Relaxed structures: R3m NiS(02-21) on Pnma CaSnO3(010)

3 cells of NiS(02-21) on 3 of CaSnO3(010), with [10-1-2] along [100]; the film is strained by −0.4% and −3.4% in the plane and +2.0% along its normal. The learned potential PET-MAD placed the film on the substrate, for up to three pairs of terminations. DFT then relaxed up to 6 Å on each side of the interface, with the rest of the substrate held and the rest of the film rigid, and the same atoms of each slab alone.

The interface (30 Ca, 45 Ni, 90 O, 45 S and 30 Sn atoms), relaxed in r2SCAN+rVV10:
240
Lattice="0 5.6828 0 -16.5303 0 0 0 0 44.8" pbc="T T F"
O -13.304 2.615 6.756
O -7.794 2.615 6.756
O -2.284 2.615 6.756
O -11.492 5.455 6.757
O -5.982 5.455 6.757
O -0.472 5.455 6.757
Ca -13.647 0.353 6.946
Ca -8.137 0.353 6.946
Ca -2.627 0.353 6.946
Ca -11.146 3.196 6.946
Ca -5.636 3.196 6.946
Ca -0.126 3.196 6.946
O -15.492 1.751 8.322
O -9.982 1.751 8.322
O -4.472 1.751 8.322
O -14.812 4.591 8.323
O -9.302 4.591 8.323
O -3.792 4.591 8.323
Sn -16.512 0.011 8.714
Sn -11.002 0.011 8.714
Sn -5.492 0.011 8.714
Sn -13.792 2.852 8.713
Sn -8.282 2.852 8.713
Sn -2.772 2.852 8.713
O -12.726 1.102 9.134
O -7.216 1.102 9.134
O -1.706 1.102 9.134
O -12.067 3.944 9.135
O -6.557 3.944 9.135
O -1.047 3.944 9.135
O -15.959 0.222 10.688
O -10.449 0.222 10.688
O -4.939 0.222 10.688
Ca -11.091 2.531 10.702
Ca -5.581 2.531 10.702
Ca -0.071 2.531 10.702
O -14.346 3.063 10.688
O -8.836 3.063 10.688
O -3.326 3.063 10.688
Ca -13.705 5.372 10.702
Ca -8.195 5.372 10.702
Ca -2.684 5.372 10.702
O -12.689 1.141 12.231
O -7.178 1.141 12.231
O -1.668 1.141 12.231
O -12.107 3.982 12.231
O -6.597 3.982 12.231
O -1.087 3.982 12.231
Sn -11.02 0 12.656
Sn -5.51 0 12.656
Sn 0 0 12.656
Sn -13.775 2.841 12.656
Sn -8.265 2.841 12.656
Sn -2.755 2.841 12.656
O -15.444 1.7 13.082
O -9.934 1.7 13.082
O -4.423 1.7 13.082
O -14.862 4.542 13.082
O -9.352 4.542 13.082
O -3.842 4.542 13.082
Ca -13.853 0.306 14.628
Ca -8.342 0.306 14.628
Ca -2.832 0.306 14.628
O -13.206 2.624 14.628
O -7.695 2.624 14.628
O -2.185 2.624 14.628
Ca -16.453 3.147 14.628
Ca -10.943 3.147 14.628
Ca -5.433 3.147 14.628
O -11.59 5.465 14.628
O -6.08 5.465 14.628
O -0.57 5.465 14.628
O -15.444 1.7 16.174
O -9.934 1.7 16.174
O -4.423 1.7 16.174
O -14.862 4.542 16.174
O -9.352 4.542 16.174
O -3.842 4.542 16.174
Sn -11.02 0 16.599
Sn -5.51 0 16.599
Sn 0 0 16.599
Sn -13.775 2.841 16.599
Sn -8.265 2.841 16.599
Sn -2.755 2.841 16.599
O -12.689 1.141 17.024
O -7.178 1.141 17.024
O -1.668 1.141 17.024
O -12.107 3.982 17.024
O -6.597 3.982 17.024
O -1.087 3.982 17.024
O -15.961 0.218 18.57
O -10.45 0.218 18.57
O -4.94 0.218 18.57
Ca -11.098 2.535 18.57
Ca -5.588 2.535 18.57
Ca -0.077 2.535 18.57
O -14.345 3.059 18.57
O -8.835 3.059 18.57
O -3.325 3.059 18.57
Ca -13.698 5.377 18.57
Ca -8.188 5.377 18.57
Ca -2.678 5.377 18.57
O -7.179 1.125 20.125
O -1.664 1.14 20.096
O -12.685 1.156 20.101
O -12.113 3.985 20.078
O -6.598 3.985 20.124
O -1.103 3.988 20.127
Sn -16.524 0.005 20.532
Sn -8.257 2.834 20.529
Sn -13.782 2.854 20.531
Sn -11.04 5.675 20.514
Sn -2.752 2.82 20.553
Sn -5.503 5.672 20.555
O -9.363 4.525 20.909
O -14.858 4.559 20.949
O -15.442 1.715 20.954
O -9.922 1.678 20.953
O -4.427 1.685 20.97
O -3.861 4.51 21.012
Ca -8.371 0.292 22.404
Ca -13.854 0.326 22.515
O -7.69 2.593 22.507
O -2.182 2.571 22.533
O -13.164 2.684 22.477
Ca -16.454 3.131 22.549
Ca -10.921 3.135 22.466
O -11.619 5.442 22.467
O -0.553 5.516 22.497
Ca -2.828 0.241 22.555
Ca -5.402 3.104 22.577
O -6.102 5.493 22.556
O -9.456 4.501 23.837
O -4.249 1.545 24.002
O -15.337 1.636 23.977
O -9.803 1.584 23.99
O -14.879 4.439 23.994
O -3.909 4.423 24.096
Sn -11.062 0.044 24.41
Sn -13.7 2.85 24.44
Sn -8.33 2.909 24.432
Sn -16.474 5.674 24.431
Sn -5.494 0.017 24.504
Sn -2.682 2.841 24.525
O -12.764 1.08 24.675
O -6.516 3.862 24.718
O -1.021 3.968 24.712
O -12.01 3.931 24.995
O -1.59 1.148 25.093
O -6.93 1.36 25.179
Ni -6.126 2.803 26.275
Ni -0.487 0.963 26.728
S -9.135 3.784 26.765
Ni -11.197 4.428 26.792
S -3.929 2.221 27.041
S -15.007 0.217 27.068
S -11.276 0.85 27.227
S -0.241 2.986 27.212
S -5.77 4.743 27.168
Ni -13.349 1.638 27.627
Ni -3.874 0.113 27.727
Ni -9.331 1.851 27.734
Ni -2.25 3.614 27.745
Ni -14.858 3.848 27.74
Ni -7.827 5.396 27.655
S -7.181 1.753 28.087
S -12.709 3.643 28.09
S -1.765 5.66 28.141
Ni -4.516 3.673 28.741
Ni -15.584 1.756 28.759
Ni -10.129 5.575 28.846
S -13.679 1.155 29.798
S -2.669 3.067 29.85
S -8.207 4.944 29.795
S -9.959 1.837 29.856
S -15.493 3.683 29.868
S -4.475 5.588 29.861
Ni -6.506 0.804 30.11
Ni -12.018 2.692 30.119
Ni -7.942 2.806 30.119
Ni -1.003 4.596 30.128
Ni -13.466 4.678 30.117
Ni -2.436 0.919 30.153
S -0.251 0.928 30.605
S -5.77 2.837 30.579
S -11.301 4.723 30.6
Ni -8.614 0.831 31.447
Ni -14.121 2.716 31.453
Ni -3.103 4.627 31.47
S -6.627 0.3 32.328
S -2.954 0.956 32.34
S -12.137 2.194 32.328
S -8.464 2.851 32.34
S -1.117 4.088 32.328
S -13.974 4.745 32.34
Ni -11.931 0.05 32.666
Ni -4.98 1.835 32.655
Ni -0.911 1.944 32.666
Ni -10.49 3.73 32.655
Ni -6.421 3.838 32.666
Ni -16 5.624 32.655
S -9.777 0.047 33.201
S -15.287 1.942 33.201
S -4.267 3.836 33.201
Ni -7.105 1.859 33.925
Ni -12.615 3.753 33.925
Ni -1.595 5.647 33.925
S -12.473 0.073 34.866
S -5.138 1.328 34.856
S -1.453 1.967 34.866
S -10.648 3.222 34.856
S -6.963 3.862 34.866
S -16.158 5.117 34.856
Ni -14.502 0.917 35.231
Ni -10.469 1.074 35.226
Ni -3.482 2.812 35.231
Ni -15.979 2.969 35.226
Ni -8.992 4.706 35.231
Ni -4.959 4.863 35.226
S -8.314 1.049 35.591
S -13.824 2.943 35.591
S -2.804 4.838 35.591
Ni -0.081 1.001 36.551
Ni -5.591 2.896 36.551
Ni -11.102 4.79 36.551
Ni -7.474 0.097 37.399
Ni -3.417 0.2 37.428
Ni -12.984 1.991 37.399
Ni -8.927 2.094 37.428
Ni -1.964 3.886 37.399
Ni -14.437 3.988 37.428
S -14.628 0.442 37.468
S -10.989 1.144 37.456
S -3.608 2.336 37.468
S -16.499 3.038 37.456
S -9.118 4.23 37.468
S -5.479 4.932 37.456
S -1.392 0.128 38.076
S -6.902 2.022 38.076
S -12.412 3.917 38.076

The strained slab of R3m NiS(02-21) alone (45 Ni and 45 S atoms), relaxed in r2SCAN+rVV10:
90
Lattice="0 5.6828 0 -16.5303 0 0 0 0 25.6" pbc="T T F"
S -3.436 1.834 7.007
S -8.946 3.728 7.007
S -14.456 5.623 7.007
S -11.211 0.615 7.642
S -0.19 2.509 7.642
S -5.7 4.403 7.642
Ni -16.389 0.343 7.675
Ni -5.369 2.237 7.675
Ni -10.879 4.131 7.675
Ni -13.261 1.393 8.129
Ni -2.241 3.288 8.129
Ni -7.751 5.182 8.129
Ni -3.835 0.059 8.192
Ni -9.345 1.953 8.192
Ni -14.855 3.847 8.192
S -7.173 1.553 8.572
S -12.683 3.448 8.572
S -1.663 5.342 8.572
Ni -15.592 1.799 9.394
Ni -4.572 3.693 9.394
Ni -10.082 5.587 9.394
S -13.702 1.102 10.278
S -9.972 1.85 10.312
S -2.682 2.997 10.278
S -15.482 3.744 10.312
S -8.192 4.891 10.278
S -4.462 5.639 10.312
Ni -6.537 0.757 10.618
Ni -2.468 0.862 10.629
Ni -12.047 2.652 10.618
Ni -7.978 2.756 10.629
Ni -1.027 4.546 10.618
Ni -13.489 4.65 10.629
S -0.3 0.92 11.11
S -5.811 2.814 11.11
S -11.321 4.708 11.11
Ni -8.644 0.787 11.936
Ni -14.154 2.682 11.936
Ni -3.134 4.576 11.936
S -6.657 0.256 12.819
S -2.984 0.913 12.831
S -12.167 2.15 12.819
S -8.494 2.807 12.831
S -1.147 4.045 12.819
S -14.004 4.701 12.831
Ni -5.01 1.792 13.146
Ni -10.52 3.686 13.146
Ni -16.03 5.58 13.146
Ni -11.961 0.006 13.157
Ni -0.941 1.9 13.157
Ni -6.451 3.794 13.157
S -9.807 0.004 13.692
S -15.317 1.898 13.692
S -4.297 3.792 13.692
Ni -7.135 1.815 14.416
Ni -12.645 3.709 14.416
Ni -1.625 5.604 14.416
S -5.168 1.284 15.347
S -10.678 3.179 15.347
S -16.188 5.073 15.347
S -12.503 0.029 15.357
S -1.483 1.924 15.357
S -6.993 3.818 15.357
Ni -14.532 0.874 15.722
Ni -10.499 1.031 15.717
Ni -3.512 2.768 15.722
Ni -16.009 2.925 15.717
Ni -9.022 4.662 15.722
Ni -4.989 4.819 15.717
S -8.344 1.005 16.082
S -13.854 2.9 16.082
S -2.834 4.794 16.082
Ni -0.111 0.958 17.042
Ni -5.621 2.852 17.042
Ni -11.132 4.746 17.042
Ni -7.504 0.053 17.89
Ni -3.446 0.156 17.919
S -11.019 1.1 17.947
Ni -13.014 1.948 17.89
Ni -8.957 2.05 17.919
S 0.002 2.994 17.947
Ni -1.994 3.842 17.89
Ni -14.467 3.945 17.919
S -5.508 4.888 17.947
S -14.658 0.398 17.959
S -3.638 2.292 17.959
S -9.148 4.187 17.959
S -1.422 0.084 18.567
S -6.932 1.978 18.567
S -12.442 3.873 18.567

The interface (30 Ca, 45 Ni, 90 O, 45 S and 30 Sn atoms), relaxed in r2SCAN+rVV10:
240
Lattice="0 5.6828 0 -16.5303 0 0 0 0 44.8" pbc="T T F"
O -12.762 1.106 6.659
O -7.252 1.106 6.659
O -1.742 1.106 6.659
O -12.035 3.949 6.658
O -6.525 3.949 6.658
O -1.015 3.949 6.658
Sn -11.111 0.029 7.07
Sn -5.601 0.029 7.07
Sn -0.091 0.029 7.07
Sn -13.683 2.871 7.069
Sn -8.173 2.871 7.069
Sn -2.663 2.871 7.069
O -15.357 1.613 7.407
O -9.847 1.613 7.407
O -4.337 1.613 7.407
O -14.948 4.454 7.408
O -9.438 4.454 7.408
O -3.928 4.454 7.408
Ca -13.877 0.288 8.941
Ca -8.367 0.288 8.941
Ca -2.856 0.288 8.941
Ca -16.429 3.129 8.941
Ca -10.919 3.129 8.941
Ca -5.409 3.129 8.941
O -13.198 2.624 9.023
O -7.688 2.624 9.023
O -2.178 2.624 9.023
O -11.598 5.465 9.024
O -6.087 5.465 9.024
O -0.577 5.465 9.024
O -15.44 1.69 10.527
O -9.93 1.69 10.527
O -4.42 1.69 10.527
O -14.867 4.531 10.528
O -9.357 4.531 10.528
O -3.847 4.531 10.528
Sn -13.776 2.835 10.981
Sn -8.265 2.835 10.981
Sn -2.755 2.835 10.981
Sn -11.02 5.676 10.982
Sn -5.51 5.676 10.982
Sn 0 5.676 10.982
O -12.689 1.141 11.405
O -7.178 1.141 11.405
O -1.668 1.141 11.405
O -12.107 3.982 11.405
O -6.597 3.982 11.405
O -1.087 3.982 11.405
O -15.961 0.218 12.951
O -10.45 0.218 12.951
O -4.94 0.218 12.951
Ca -11.098 2.535 12.951
Ca -5.588 2.535 12.951
Ca -0.077 2.535 12.951
O -14.345 3.059 12.951
O -8.835 3.059 12.951
O -3.325 3.059 12.951
Ca -13.698 5.377 12.951
Ca -8.188 5.377 12.951
Ca -2.678 5.377 12.951
O -12.689 1.141 14.497
O -7.178 1.141 14.497
O -1.668 1.141 14.497
O -12.107 3.982 14.497
O -6.597 3.982 14.497
O -1.087 3.982 14.497
Sn -11.02 0 14.922
Sn -5.51 0 14.922
Sn 0 0 14.922
Sn -13.775 2.841 14.922
Sn -8.265 2.841 14.922
Sn -2.755 2.841 14.922
O -15.444 1.7 15.348
O -9.934 1.7 15.348
O -4.423 1.7 15.348
O -14.862 4.542 15.348
O -9.352 4.542 15.348
O -3.842 4.542 15.348
Ca -13.853 0.306 16.894
Ca -8.342 0.306 16.894
Ca -2.832 0.306 16.894
O -13.206 2.624 16.894
O -7.695 2.624 16.894
O -2.185 2.624 16.894
Ca -16.453 3.147 16.894
Ca -10.943 3.147 16.894
Ca -5.433 3.147 16.894
O -11.59 5.465 16.894
O -6.08 5.465 16.894
O -0.57 5.465 16.894
O -15.444 1.7 18.44
O -9.934 1.7 18.44
O -4.423 1.7 18.44
O -14.862 4.542 18.44
O -9.352 4.542 18.44
O -3.842 4.542 18.44
Sn -11.02 0 18.865
Sn -5.51 0 18.865
Sn 0 0 18.865
Sn -13.775 2.841 18.865
Sn -8.265 2.841 18.865
Sn -2.755 2.841 18.865
O -12.689 1.141 19.291
O -7.178 1.141 19.291
O -1.668 1.141 19.291
O -12.107 3.982 19.291
O -6.597 3.982 19.291
O -1.087 3.982 19.291
O -15.941 0.218 20.803
O -10.4 0.223 20.811
Ca -11.066 2.546 20.779
Ca -5.613 2.516 20.825
Ca -0.066 2.537 20.802
O -14.357 3.076 20.811
O -8.817 3.084 20.846
Ca -13.691 5.342 20.778
Ca -2.706 5.362 20.834
O -4.947 0.213 20.879
O -3.338 3.042 20.879
Ca -8.162 5.4 20.855
O -12.644 1.19 22.09
O -1.684 1.101 22.391
O -7.157 1.162 22.417
O -1.079 3.937 22.38
O -12.045 3.978 22.369
O -6.572 3.958 22.367
Sn -16.493 5.668 22.719
Sn -11.091 0.096 22.76
Sn -13.678 2.783 22.761
Sn -8.306 2.897 22.822
Sn -2.767 2.803 22.883
Sn -5.519 5.649 22.893
O -15.373 1.677 23.144
O -10.018 1.78 23.217
O -14.772 4.477 23.185
O -9.406 4.652 23.266
O -4.37 1.602 23.424
O -3.841 4.49 23.374
Ca -16.441 3.203 24.448
Ca -10.976 3.431 24.593
Ca -2.512 0.248 24.735
Ca -8.381 0.476 24.723
O -13.112 2.33 24.705
Ca -5.688 3.053 24.663
O -0.251 5.495 24.668
O -11.861 5.566 24.681
O -2.056 2.557 24.848
O -7.899 2.676 24.756
O -6.278 5.325 24.791
Ca -14.271 0.295 24.851
Ni -11.908 1.335 25.87
Ni -1.429 2.873 26.734
Ni -6.557 4.986 26.735
S -10.312 0.561 27.129
S -15.823 2.295 27.108
S -4.583 4.156 27.061
S -6.668 1.314 27.327
S -12.128 2.988 27.282
S -1.179 4.912 27.326
Ni -15.76 0.24 27.841
Ni -8.659 2.049 27.781
Ni -14.192 3.73 27.776
Ni -10.205 4.13 27.762
Ni -4.705 2.158 27.868
Ni -3.151 5.633 27.881
S -13.614 0.101 28.146
S -8.047 4.082 28.095
S -2.599 1.975 28.25
Ni -5.447 0.125 28.919
Ni -10.877 2.007 28.869
Ni -16.445 3.825 28.875
S -9.009 1.438 29.913
S -14.554 3.259 29.925
S -10.822 3.938 29.938
S -16.351 0.093 29.969
S -5.322 2.041 29.992
S -3.58 5.163 29.984
Ni -1.859 1.002 30.235
Ni -14.319 1.099 30.2
Ni -7.354 2.958 30.22
Ni -12.876 4.792 30.175
Ni -8.796 4.958 30.189
Ni -3.293 3.016 30.254
S -12.132 1.138 30.659
S -1.111 3.028 30.691
S -6.643 4.97 30.692
Ni -9.456 2.967 31.548
Ni -3.958 1.058 31.576
Ni -14.966 4.838 31.554
S -1.968 0.528 32.429
S -14.826 1.184 32.442
S -7.478 2.422 32.429
S -3.805 3.079 32.442
S -12.989 4.316 32.429
S -9.316 4.973 32.442
Ni -11.341 0.169 32.756
Ni -7.273 0.277 32.768
Ni -0.321 2.063 32.756
Ni -12.783 2.172 32.768
Ni -5.831 3.958 32.756
Ni -1.763 4.066 32.768
S -5.119 0.275 33.302
S -10.629 2.169 33.302
S -16.139 4.064 33.302
Ni -13.466 0.193 34.027
Ni -2.446 2.087 34.027
Ni -7.956 3.981 34.027
S -7.815 0.301 34.968
S -0.479 1.556 34.958
S -13.325 2.195 34.968
S -5.989 3.45 34.958
S -2.304 4.09 34.968
S -11.499 5.344 34.958
Ni -9.843 1.145 35.332
Ni -5.81 1.302 35.327
Ni -15.353 3.039 35.332
Ni -11.32 3.196 35.327
Ni -4.333 4.934 35.332
Ni -0.3 5.091 35.327
S -3.655 1.277 35.693
S -9.165 3.171 35.693
S -14.676 5.066 35.693
Ni -11.953 1.229 36.653
Ni -0.933 3.123 36.653
Ni -6.443 5.018 36.653
Ni -2.816 0.325 37.501
Ni -15.288 0.428 37.53
Ni -8.326 2.219 37.501
Ni -4.268 2.322 37.53
Ni -13.836 4.114 37.501
Ni -9.778 4.216 37.53
S -9.97 0.67 37.57
S -6.33 1.372 37.558
S -15.48 2.564 37.57
S -11.84 3.266 37.558
S -4.459 4.458 37.57
S -0.82 5.16 37.558
S -13.263 0.356 38.178
S -2.243 2.25 38.178
S -7.753 4.144 38.178
